Relaxed point defects in Cd3Se2S (Cmc21)

Each is one defect in a periodic cell, named by the atoms that it adds and removes. Nearby atoms may have rearranged, and its site needn't be the most stable one. Unless it was free, the lattice is the bulk crystal's, which may come from another functional.

Cd in place of one S atom (Cd25S7Se16, charge -1, atomic moments summing to 0.5 μB), relaxed in r2SCAN+rVV10:
48
Lattice="0 -7.3722 6.9364 0 -7.3722 -6.9364 12.7809 0 0" pbc="T T T"
Cd 12.262 -6.328 -4.72
Se 2.255 -9.889 -4.438
S 6.527 -9.883 -4.382
Se 4.271 -6.152 -4.427
Se 8.346 -6.116 -4.407
Se 11.039 -9.445 -4.332
Cd 4.449 -8.656 -3.618
Cd 8.627 -8.633 -3.622
Cd 6.29 -4.792 -3.475
Cd 10.461 -4.779 -3.455
Cd 1.873 -5.673 -3.337
Cd 0.681 -8.226 -3.072
Se 10.511 -12.191 -1.206
Se 2.147 -12.289 -1.055
S 0.026 -1.224 -1.109
Se 8.477 -8.574 -0.971
Se 4.317 -1.249 -0.958
S 6.355 -12.243 -0.925
Se 4.235 -8.633 -0.948
S 6.355 -4.874 -0.938
Se 8.518 -1.219 -0.893
Se 2.126 -4.881 -0.798
Se 10.669 -4.843 -0.797
S 0.032 -8.655 -0.654
Cd 12.677 -13.507 -0.396
Cd 4.292 -13.492 -0.129
Cd 8.458 -13.433 -0.111
Cd 10.639 -9.83 -0.096
Cd 4.322 -6.138 -0.083
Cd 8.433 -6.082 -0.132
Cd 2.058 -2.329 -0.126
Cd 6.379 -9.87 -0.016
Cd 6.405 -2.528 0.023
Cd 10.788 -2.304 -0.024
Cd 2.122 -9.908 0.074
Cd 0.016 -6.219 0.052
S 6.393 -9.81 2.532
Se 10.552 -9.699 2.534
Se 8.535 -6.017 2.499
Se 4.331 -6.294 2.552
S 12.77 -6.176 2.593
Se 2.068 -10.257 2.673
Cd 10.755 -4.67 3.108
Cd 2.144 -5.01 3.247
Cd 4.186 -8.831 3.335
Cd 0.074 -8.645 3.297
Cd 8.394 -8.489 3.402
Cd 6.373 -4.874 3.477

Cd in place of one S atom (Cd25S7Se16, charge -3, atomic moments summing to 0.5 μB), loosely relaxed in r2SCAN+rVV10:
48
Lattice="0 -7.3722 6.9364 0 -7.3722 -6.9364 12.7809 0 0" pbc="T T T"
Cd 1.314 -6.759 -5.206
Se 10.743 -9.752 -4.553
S 6.402 -9.807 -4.359
Se 8.714 -6.03 -4.371
Se 4.275 -6.001 -4.208
Se 2.203 -10.088 -4.102
Cd 11.647 -5.345 -4.111
Cd 8.527 -8.556 -3.691
Cd 4.294 -8.556 -3.546
Cd 6.536 -4.907 -3.466
Cd 0.105 -8.46 -3.415
Cd 1.611 -4.833 -3.225
Se 10.728 -5.027 -1.256
Se 10.269 -12.081 -1.248
Se 8.446 -8.562 -1.012
Se 8.467 -1.217 -0.951
S 6.268 -12.218 -0.886
S 0.002 -8.551 -0.853
Se 4.22 -8.559 -0.867
S 6.378 -4.853 -0.893
Se 4.237 -1.179 -0.836
Se 1.859 -12.462 -0.681
Se 2.124 -4.607 -0.623
Cd 10.705 -2.581 -0.295
Cd 8.534 -6.039 -0.226
Cd 2.043 -9.901 -0.08
Cd 10.66 -9.727 -0.087
Cd 4.266 -6.027 -0.056
Cd 8.335 -13.455 -0.032
Cd 6.367 -9.831 0.017
Cd 0.025 -6.117 -0.022
Cd 6.352 -2.492 0.022
Cd 4.233 -13.415 0.063
Cd 11.813 -13.716 0.183
Cd 1.877 -1.978 0.246
Se 8.462 -6.161 2.43
Se 10.614 -10.026 2.509
S 12.767 -6.191 2.527
S 6.418 -9.873 2.56
Se 2.18 -9.76 2.569
Se 4.359 -6.164 2.603
Cd 10.683 -4.895 3.114
Cd 8.525 -8.664 3.322
Cd 12.689 -8.62 3.294
Cd 4.377 -8.655 3.453
Cd 6.437 -4.808 3.501
Cd 2.092 -5.2 3.617
S 12.613 -8.526 5.815

Cd in place of one Se atom (Cd25S8Se15, charge +4), relaxed in r2SCAN+rVV10:
48
Lattice="0 -7.3722 6.9364 0 -7.3722 -6.9364 12.7809 0 0" pbc="T T T"
Se 2.087 -9.958 -4.47
Se 8.515 -6.098 -4.492
S 6.415 -9.853 -4.414
Se 10.606 -9.818 -4.425
Se 4.345 -6.195 -4.274
S 12.733 -6.236 -4.31
Cd 2.078 -5.002 -4.144
Cd 10.677 -4.886 -3.666
Cd 4.359 -8.723 -3.611
Cd 8.436 -8.555 -3.597
Cd 12.681 -8.609 -3.495
Cd 6.472 -4.777 -3.542
Se 10.631 -12.298 -1.06
S 6.406 -12.27 -1.024
Se 4.209 -8.773 -0.973
S 0.032 -8.702 -0.97
Se 8.485 -8.553 -0.977
S 6.421 -4.82 -0.998
Se 10.707 -4.806 -1.017
Se 4.394 -1.214 -0.983
Se 8.486 -1.232 -1.028
S 12.683 -1.118 -0.973
Se 2.131 -12.359 -0.402
Cd 8.453 -13.501 -0.183
Cd 10.631 -9.843 -0.195
Cd 8.509 -6.042 -0.221
Cd 6.456 -9.952 -0.069
Cd 4.929 -6.508 -0.105
Cd 10.637 -2.343 -0.08
Cd 2.085 -1.66 -0.062
Cd 4.545 -13.527 0.025
Cd 12.169 -6.574 0.024
Cd 6.486 -2.517 0.032
Cd 12.533 -13.574 0.102
Cd 2.038 -9.728 0.131
Cd 2.15 -4.933 1.233
S 6.377 -9.822 2.45
Se 10.667 -9.771 2.436
Se 8.508 -6.168 2.411
S 0.137 -6.072 2.452
Se 4.198 -6.066 2.472
Se 2.081 -9.79 2.749
Cd 4.359 -8.662 3.315
Cd 8.447 -8.645 3.289
Cd 10.651 -4.932 3.261
Cd 12.685 -8.505 3.439
Cd 6.519 -4.806 3.409
Cd 2.036 -5.046 4.056

Cd in place of one Se atom (Cd25S8Se15, charge -2), loosely relaxed in r2SCAN+rVV10:
48
Lattice="0 -7.3722 6.9364 0 -7.3722 -6.9364 12.7809 0 0" pbc="T T T"
S 12.654 -6.238 -4.638
Se 4.302 -6.133 -4.573
Se 10.648 -9.861 -4.425
S 6.345 -9.819 -4.431
Se 8.438 -6.14 -4.387
Se 2.105 -9.762 -4.243
Cd 2.012 -4.957 -3.794
Cd 8.449 -8.658 -3.59
Cd 10.711 -5.026 -3.56
Cd 4.328 -8.535 -3.476
Cd 12.71 -8.454 -3.451
Cd 6.299 -4.832 -3.505
Cd 1.729 -5.098 -1.199
S 6.459 -4.823 -0.978
Se 4.469 -1.121 -1.02
Se 10.668 -12.448 -0.91
Se 2.073 -12.236 -0.908
S 6.416 -12.07 -0.945
Se 8.503 -8.671 -0.935
S 12.594 -8.686 -0.94
Se 4.226 -8.129 -0.873
Se 10.633 -5.024 -0.919
Se 8.697 -1.213 -0.918
S 0.382 -1.577 -0.82
Cd 4.354 -13.373 -0.252
Cd 2.09 -9.603 -0.323
Cd 0.057 -13.866 -0.211
Cd 8.379 -13.454 -0.09
Cd 6.21 -9.669 -0.062
Cd 8.42 -6.155 -0.141
Cd 6.54 -2.455 -0.059
Cd 10.912 -2.533 -0.138
Cd 10.655 -9.975 -0.041
Cd 4.166 -5.247 0.094
Cd 2.707 -2.811 0.1
Cd 12.774 -6.368 0.278
Se 2.145 -9.778 2.308
S 6.411 -9.843 2.484
Se 8.413 -6.153 2.517
Se 10.689 -9.858 2.603
Se 4.233 -6.126 2.619
S 12.666 -6.31 2.853
Cd 4.297 -8.684 3.296
Cd 8.467 -8.653 3.381
Cd 10.609 -4.965 3.398
Cd 1.978 -4.948 3.374
Cd 6.334 -4.804 3.458
Cd 0.116 -8.72 3.61

Cd in place of one Se atom (Cd25S8Se15, charge -4), relaxed in r2SCAN+rVV10:
48
Lattice="0 -7.3722 6.9364 0 -7.3722 -6.9364 12.7809 0 0" pbc="T T T"
S 12.419 -6.3 -4.636
Se 10.639 -9.884 -4.5
Se 2.118 -9.713 -4.489
Se 8.338 -6.146 -4.369
S 6.333 -9.858 -4.326
Se 3.957 -5.933 -4.15
Cd 8.462 -8.683 -3.594
Cd 4.277 -8.489 -3.562
Cd 12.748 -8.583 -3.516
Cd 10.556 -4.953 -3.536
Cd 6.227 -4.897 -3.303
Cd 1.358 -5.043 -3.186
Se 2.129 -12.316 -1.078
Se 10.538 -12.247 -1.098
S 12.716 -8.707 -0.99
Se 4.388 -8.908 -0.935
Se 8.501 -8.536 -0.934
Se 10.866 -5.007 -0.92
Cd 2.765 -4.516 -0.921
Se 8.491 -1.382 -0.866
S 6.5 -12.25 -0.817
S 6.421 -5.02 -0.785
Se 4.488 -0.916 -0.755
Cd 0.649 -6.232 -0.594
Cd 2.052 -2.096 -0.326
Cd 12.705 -13.411 -0.179
Cd 10.839 -2.465 -0.232
Cd 8.504 -13.614 -0.089
Cd 2.042 -9.836 -0.136
Cd 10.644 -9.808 -0.096
Cd 8.604 -6.004 -0.079
Cd 4.205 -6.446 0.066
Cd 6.284 -2.654 0.056
Cd 4.33 -13.209 0.166
Cd 6.539 -9.927 0.158
S 0.12 -6.119 2.126
Se 2.065 -9.99 2.497
Se 10.658 -9.807 2.542
Se 8.511 -6.145 2.584
S 6.358 -9.892 2.681
Se 4.366 -6.285 2.753
Cd 2.126 -4.906 3.147
Cd 0.089 -8.404 3.221
Cd 10.863 -5.056 3.18
Cd 8.438 -8.648 3.423
Cd 4.186 -8.798 3.596
Cd 6.396 -4.844 3.579
S 12.667 -8.354 5.778

Cd in place of one Se atom (Cd25S8Se15, charge +1, atomic moments summing to 0.4 μB), relaxed in r2SCAN+rVV10:
48
Lattice="0 -7.3722 6.9364 0 -7.3722 -6.9364 12.7809 0 0" pbc="T T T"
S 0.028 -6.162 -4.452
Se 4.352 -6.163 -4.504
S 6.407 -9.861 -4.407
Se 10.667 -9.816 -4.392
Se 8.512 -6.129 -4.402
Se 2.107 -9.804 -4.286
Cd 2.15 -4.959 -3.734
Cd 10.739 -4.951 -3.652
Cd 4.373 -8.617 -3.604
Cd 8.459 -8.624 -3.581
Cd 12.732 -8.479 -3.465
Cd 6.4 -4.831 -3.524
S 6.397 -12.263 -0.957
Se 4.251 -8.64 -0.963
Cd 2.094 -4.945 -0.951
S 6.409 -4.864 -0.972
Se 10.721 -4.904 -0.989
Se 4.256 -1.326 -0.972
Se 8.485 -1.232 -0.956
Se 2.118 -12.326 -0.947
Se 10.649 -12.279 -0.907
Se 8.484 -8.6 -0.942
S 12.772 -8.517 -0.927
S 12.746 -1.239 -0.927
Cd 4.351 -13.525 -0.199
Cd 8.506 -6.087 -0.165
Cd 12.754 -13.588 -0.055
Cd 8.446 -13.485 -0.101
Cd 2.019 -9.816 -0.147
Cd 10.7 -9.771 -0.118
Cd 10.661 -2.426 -0.082
Cd 6.396 -9.919 -0.017
Cd 4.656 -6.299 0.028
Cd 6.409 -2.518 0.012
Cd 2.035 -2.14 0.092
Cd 12.611 -6.269 0.198
Se 2.091 -9.796 2.479
S 6.379 -9.841 2.516
Se 10.647 -9.811 2.52
Se 8.49 -6.134 2.478
Se 4.267 -6.114 2.574
S 12.716 -6.191 2.677
Cd 4.299 -8.66 3.313
Cd 8.443 -8.623 3.34
Cd 2.02 -4.965 3.353
Cd 10.638 -4.927 3.405
Cd 12.761 -8.591 3.474
Cd 6.426 -4.834 3.458

Cd in place of one Se atom (Cd25S8Se15, charge +3, atomic moments summing to 0.5 μB), relaxed in r2SCAN+rVV10:
48
Lattice="0 -7.3722 6.9364 0 -7.3722 -6.9364 12.7809 0 0" pbc="T T T"
Se 8.503 -6.105 -4.462
Se 2.099 -9.971 -4.406
S 6.406 -9.853 -4.401
Se 10.628 -9.82 -4.408
Se 4.336 -6.188 -4.302
S 12.741 -6.231 -4.34
Cd 2.076 -4.979 -4.155
Cd 4.341 -8.712 -3.593
Cd 8.444 -8.575 -3.592
Cd 10.684 -4.907 -3.647
Cd 12.727 -8.604 -3.49
Cd 6.452 -4.785 -3.513
S 6.394 -12.265 -0.987
Se 10.651 -12.293 -1.01
Se 4.229 -8.71 -0.954
S 0.026 -8.642 -0.957
Se 8.491 -8.58 -0.966
S 6.427 -4.842 -0.97
Se 10.688 -4.842 -0.998
Se 4.356 -1.246 -0.967
Se 8.486 -1.228 -0.996
S 12.71 -1.18 -0.958
Se 2.124 -12.34 -0.531
Cd 8.456 -13.486 -0.16
Cd 10.661 -9.817 -0.166
Cd 8.502 -6.085 -0.167
Cd 4.729 -6.363 -0.092
Cd 10.642 -2.372 -0.077
Cd 2.077 -1.934 -0.068
Cd 4.48 -13.531 -0.014
Cd 6.437 -9.93 -0.044
Cd 12.412 -6.418 0.007
Cd 6.464 -2.521 0.033
Cd 12.605 -13.607 0.057
Cd 2.043 -9.738 0.065
Cd 2.142 -4.93 0.898
S 6.376 -9.825 2.482
Se 10.664 -9.788 2.468
S 0.106 -6.091 2.52
Se 4.188 -6.055 2.527
Se 8.499 -6.15 2.464
Se 2.09 -9.774 2.696
Cd 4.359 -8.625 3.324
Cd 8.45 -8.637 3.312
Cd 10.674 -4.942 3.299
Cd 12.693 -8.501 3.445
Cd 6.463 -4.819 3.434
Cd 2.045 -5.006 3.884

Cd in place of one Se atom (Cd25S8Se15, charge -1, atomic moments summing to 0.5 μB), relaxed in r2SCAN+rVV10:
48
Lattice="0 -7.3722 6.9364 0 -7.3722 -6.9364 12.7809 0 0" pbc="T T T"
S 12.609 -6.272 -4.623
Se 4.287 -6.137 -4.503
Se 10.645 -9.858 -4.419
S 6.343 -9.82 -4.413
Se 8.439 -6.139 -4.4
Se 2.11 -9.772 -4.246
Cd 1.944 -5.028 -3.902
Cd 8.442 -8.654 -3.588
Cd 10.685 -4.995 -3.581
Cd 12.714 -8.497 -3.451
Cd 6.324 -4.819 -3.499
Cd 4.33 -8.561 -3.439
Cd 1.755 -5.111 -1.243
S 6.459 -4.814 -0.966
Se 4.447 -1.138 -0.989
Se 10.69 -12.429 -0.944
Se 2.075 -12.268 -0.875
S 6.406 -12.09 -0.923
Se 8.512 -8.657 -0.936
S 12.664 -8.715 -0.928
Se 10.606 -4.963 -0.932
S 0.365 -1.544 -0.86
Se 8.681 -1.2 -0.926
Se 4.219 -8.15 -0.836
Cd 0.036 -13.861 -0.197
Cd 4.362 -13.396 -0.199
Cd 2.139 -9.665 -0.24
Cd 8.404 -13.44 -0.106
Cd 10.661 -9.958 -0.055
Cd 6.23 -9.681 -0.06
Cd 8.414 -6.151 -0.124
Cd 10.899 -2.461 -0.122
Cd 6.543 -2.446 -0.038
Cd 12.613 -6.401 0.128
Cd 4.19 -5.25 0.118
Cd 2.682 -2.805 0.114
Se 2.141 -9.819 2.404
S 6.411 -9.84 2.485
Se 8.433 -6.139 2.525
Se 10.687 -9.835 2.585
Se 4.249 -6.132 2.629
S 12.735 -6.262 2.677
Cd 4.323 -8.677 3.319
Cd 8.458 -8.64 3.373
Cd 10.654 -4.98 3.361
Cd 2.019 -4.942 3.414
Cd 6.352 -4.801 3.48
Cd 0.084 -8.65 3.571

Cd in place of one Se atom (Cd25S8Se15, charge -3, atomic moments summing to 0.5 μB), loosely relaxed in r2SCAN+rVV10:
48
Lattice="0 -7.3722 6.9364 0 -7.3722 -6.9364 12.7809 0 0" pbc="T T T"
S 12.38 -6.325 -4.653
Se 10.609 -9.903 -4.511
Se 2.11 -9.719 -4.449
Se 8.331 -6.143 -4.36
S 6.334 -9.863 -4.34
Se 3.962 -5.954 -4.197
Cd 8.455 -8.681 -3.586
Cd 4.297 -8.494 -3.565
Cd 12.703 -8.598 -3.525
Cd 10.554 -4.951 -3.519
Cd 1.328 -5.057 -3.261
Cd 6.206 -4.9 -3.302
Se 2.108 -12.294 -1.062
Se 10.536 -12.272 -1.091
Cd 2.753 -4.466 -1.062
S 12.69 -8.709 -1.005
Se 4.375 -8.801 -0.933
Se 8.51 -8.542 -0.929
Se 10.931 -5.041 -0.914
Se 8.525 -1.377 -0.878
S 6.51 -12.205 -0.822
S 6.385 -5.039 -0.776
Se 4.561 -0.884 -0.759
Cd 0.789 -6.301 -0.547
Cd 12.702 -13.459 -0.197
Cd 2.045 -9.792 -0.178
Cd 10.858 -2.491 -0.241
Cd 2.194 -2.066 -0.244
Cd 8.482 -13.614 -0.077
Cd 10.643 -9.834 -0.084
Cd 8.622 -5.994 -0.124
Cd 6.319 -2.659 0.043
Cd 4.336 -13.168 0.122
Cd 6.5 -9.877 0.144
Cd 4.097 -6.359 0.168
S 0.097 -6.141 2.179
Se 2.063 -9.968 2.449
Se 8.488 -6.154 2.548
Se 10.647 -9.809 2.555
S 6.333 -9.896 2.678
Se 4.35 -6.282 2.814
Cd 10.827 -5.068 3.185
Cd 2.106 -4.919 3.168
Cd 0.095 -8.433 3.268
Cd 8.415 -8.646 3.414
Cd 4.157 -8.824 3.612
Cd 6.402 -4.839 3.574
S 12.749 -8.424 5.821

Se in place of one Cd atom (Cd47S16Se33, charge +2), relaxed in r2SCAN+rVV10:
96
Lattice="0 -14.7443 0 -12.7809 -7.3722 0 0 -7.3722 -13.8727" pbc="T T T"
Cd -6.373 -17.282 -13.864
Cd -0.002 -13.58 -13.855
Se -10.645 -24.626 -11.278
S -12.764 -20.931 -11.312
Se -8.511 -20.88 -11.32
Se -4.275 -20.865 -11.33
Se -10.669 -17.18 -11.333
S -6.39 -17.21 -11.321
Se -2.106 -17.175 -11.343
S -12.742 -13.505 -11.276
Se -4.295 -13.501 -11.334
Se -8.523 -13.447 -11.287
S -6.37 -9.842 -11.333
Se -2.104 -9.807 -11.333
Cd -10.714 -19.688 -10.484
Cd -2.131 -19.64 -10.463
Cd -8.464 -16.076 -10.466
Cd -4.319 -16.004 -10.488
Se -10.706 -12.329 -10.487
Cd -2.062 -12.323 -10.5
Cd -4.305 -8.623 -10.489
Cd -8.357 -23.341 -10.447
Cd -6.39 -19.579 -10.385
Cd -12.777 -15.969 -10.358
Cd -0.071 -15.88 -10.345
Cd -6.3 -12.147 -10.342
Se -10.664 -19.679 -7.851
S -6.382 -19.629 -7.856
Se -4.284 -15.981 -7.856
Se -10.644 -12.283 -7.939
Se -2.101 -12.296 -7.866
Se -4.264 -8.607 -7.856
Se -8.469 -23.353 -7.837
Se -2.108 -19.654 -7.844
S -12.766 -15.956 -7.843
Se -8.497 -16.003 -7.849
S -0.008 -15.94 -7.837
S -6.369 -12.244 -7.836
Cd -10.701 -24.429 -7.015
Cd -4.329 -20.852 -7.018
Cd -8.444 -20.828 -7.015
Cd -10.709 -17.186 -7.006
Cd -2.083 -17.145 -7.004
Cd -8.361 -13.532 -7.022
Cd -4.296 -13.48 -7.017
Cd -2.067 -9.8 -7.014
Cd -6.37 -17.283 -6.9
Cd -0.002 -13.565 -6.905
Cd -6.352 -9.885 -6.889
Cd -0.066 -6.252 -6.92
S -12.776 -20.912 -4.372
Se -8.492 -20.869 -4.374
Se -10.667 -17.179 -4.369
S -6.389 -17.219 -4.37
Se -2.101 -17.184 -4.374
S -12.758 -13.531 -4.409
Se -8.511 -13.49 -4.406
Se -4.275 -13.495 -4.382
Se -10.664 -9.827 -4.399
S -6.387 -9.846 -4.366
Se -2.098 -9.809 -4.375
Se -4.275 -6.122 -4.382
Cd -10.71 -19.693 -3.582
Cd -8.453 -16.005 -3.561
Cd -4.317 -16.004 -3.567
Cd -2.061 -12.32 -3.56
Cd -8.45 -8.63 -3.561
Cd -4.314 -8.63 -3.566
Cd -2.058 -4.951 -3.573
Cd -12.777 -23.27 -3.454
Cd -10.712 -12.323 -3.534
Cd -6.382 -12.21 -3.462
Cd -6.381 -19.581 -3.446
Cd -12.775 -15.893 -3.448
Se -10.675 -19.678 -0.916
Se -8.495 -15.983 -0.9
Se -4.27 -15.982 -0.922
S -12.765 -15.946 -0.896
Se -10.666 -12.304 -0.904
S -6.39 -12.263 -0.922
Se -2.107 -12.299 -0.9
S -12.773 -8.575 -0.905
Se -8.491 -8.616 -0.901
Se -4.281 -8.613 -0.92
S -6.388 -4.89 -0.894
Se -2.097 -4.931 -0.924
Cd -10.702 -17.175 -0.165
Cd -8.461 -6.103 -0.171
Cd -8.445 -13.469 -0.096
Cd -4.329 -13.48 -0.107
Cd -10.709 -9.794 -0.11
Cd -2.07 -9.782 -0.123
Cd -4.307 -6.109 -0.114
Cd -2.068 -2.425 -0.11
Cd -6.369 -17.264 -0.005
Cd -0.002 -13.586 -0.033

One Cd vacancy (Cd47S16Se32, charge -2), relaxed in r2SCAN+rVV10:
95
Lattice="0 -14.7443 0 -12.7809 -7.3722 0 0 -7.3722 -13.8727" pbc="T T T"
Cd -12.759 -20.975 -13.868
Cd -6.393 -17.272 -13.86
Cd -12.745 -28.331 -13.754
Cd -6.402 -24.661 -13.849
Cd -10.705 -24.573 -13.824
Cd -8.474 -13.477 -13.79
S -12.761 -20.933 -11.329
Se -8.482 -20.9 -11.326
Se -4.245 -20.857 -11.322
Se -10.648 -17.173 -11.32
S -6.393 -17.214 -11.323
Se -2.073 -17.187 -11.314
Se -4.287 -13.486 -11.32
S -12.595 -13.432 -11.291
S -6.38 -9.861 -11.317
Se -2.067 -9.805 -11.319
Se -10.652 -24.861 -11.249
Se -8.75 -13.367 -11.225
Cd -8.566 -23.47 -10.577
Cd -1.924 -19.749 -10.565
Cd -8.439 -15.857 -10.566
Cd -12.604 -23.354 -10.478
Cd -10.694 -19.684 -10.534
Cd -4.295 -16.015 -10.531
Cd -6.52 -12.285 -10.457
Cd -2.048 -12.328 -10.525
Cd -4.31 -8.641 -10.53
Cd -6.379 -19.586 -10.411
Cd -12.742 -15.752 -10.45
Se -10.665 -12.304 -8.174
Se -8.498 -23.364 -7.893
S -12.734 -23.328 -7.897
Se -10.652 -19.667 -7.877
Se -2.066 -19.696 -7.886
S -6.366 -19.635 -7.86
Se -8.469 -15.97 -7.881
Se -4.254 -15.996 -7.869
S -12.762 -15.922 -7.883
S -6.384 -12.275 -7.878
Se -2.088 -12.299 -7.865
Se -4.268 -8.618 -7.868
Cd -10.696 -24.682 -7.12
Cd -8.44 -20.871 -7.067
Cd -4.278 -20.842 -7.057
Cd -2.014 -17.185 -7.1
Cd -10.693 -17.139 -7.085
Cd -4.322 -13.477 -7.066
Cd -8.565 -13.403 -7.12
Cd -2.028 -9.772 -7.068
Cd -12.753 -20.984 -6.958
Cd -12.615 -13.511 -6.991
Cd -6.398 -9.912 -6.962
Cd -6.385 -17.263 -6.939
S -12.765 -20.913 -4.412
Se -8.486 -20.876 -4.417
Se -10.656 -17.193 -4.428
S -6.376 -17.234 -4.387
Se -2.088 -17.185 -4.428
S -12.758 -13.542 -4.416
Se -8.483 -13.504 -4.432
Se -4.266 -13.501 -4.405
S -6.377 -9.853 -4.402
Se -10.656 -9.812 -4.434
Se -2.088 -9.81 -4.408
Se -4.271 -6.123 -4.394
Cd -10.698 -19.697 -3.554
Cd -8.452 -16.003 -3.575
Cd -4.301 -16.014 -3.575
Cd -10.69 -12.318 -3.595
Cd -2.046 -12.322 -3.572
Cd -8.455 -8.639 -3.567
Cd -4.307 -8.638 -3.571
Cd -2.037 -4.951 -3.586
Cd -12.754 -23.277 -3.467
Cd -12.749 -15.897 -3.461
Cd -6.389 -12.221 -3.469
Cd -6.392 -19.597 -3.438
Se -10.655 -19.684 -0.941
S -12.747 -15.968 -0.923
Se -8.511 -16.005 -0.932
Se -4.277 -16 -0.925
Se -10.657 -12.297 -0.939
S -6.379 -12.271 -0.924
Se -2.081 -12.318 -0.932
S -12.769 -8.567 -0.931
Se -8.489 -8.593 -0.923
Se -4.261 -8.626 -0.924
S -6.407 -4.914 -0.905
Se -2.097 -4.936 -0.933
Cd -8.452 -13.499 -0.096
Cd -4.299 -13.481 -0.093
Cd -10.702 -9.785 -0.083
Cd -2.036 -9.81 -0.076
Cd -4.324 -6.108 -0.09
Cd -2.045 -2.419 -0.09
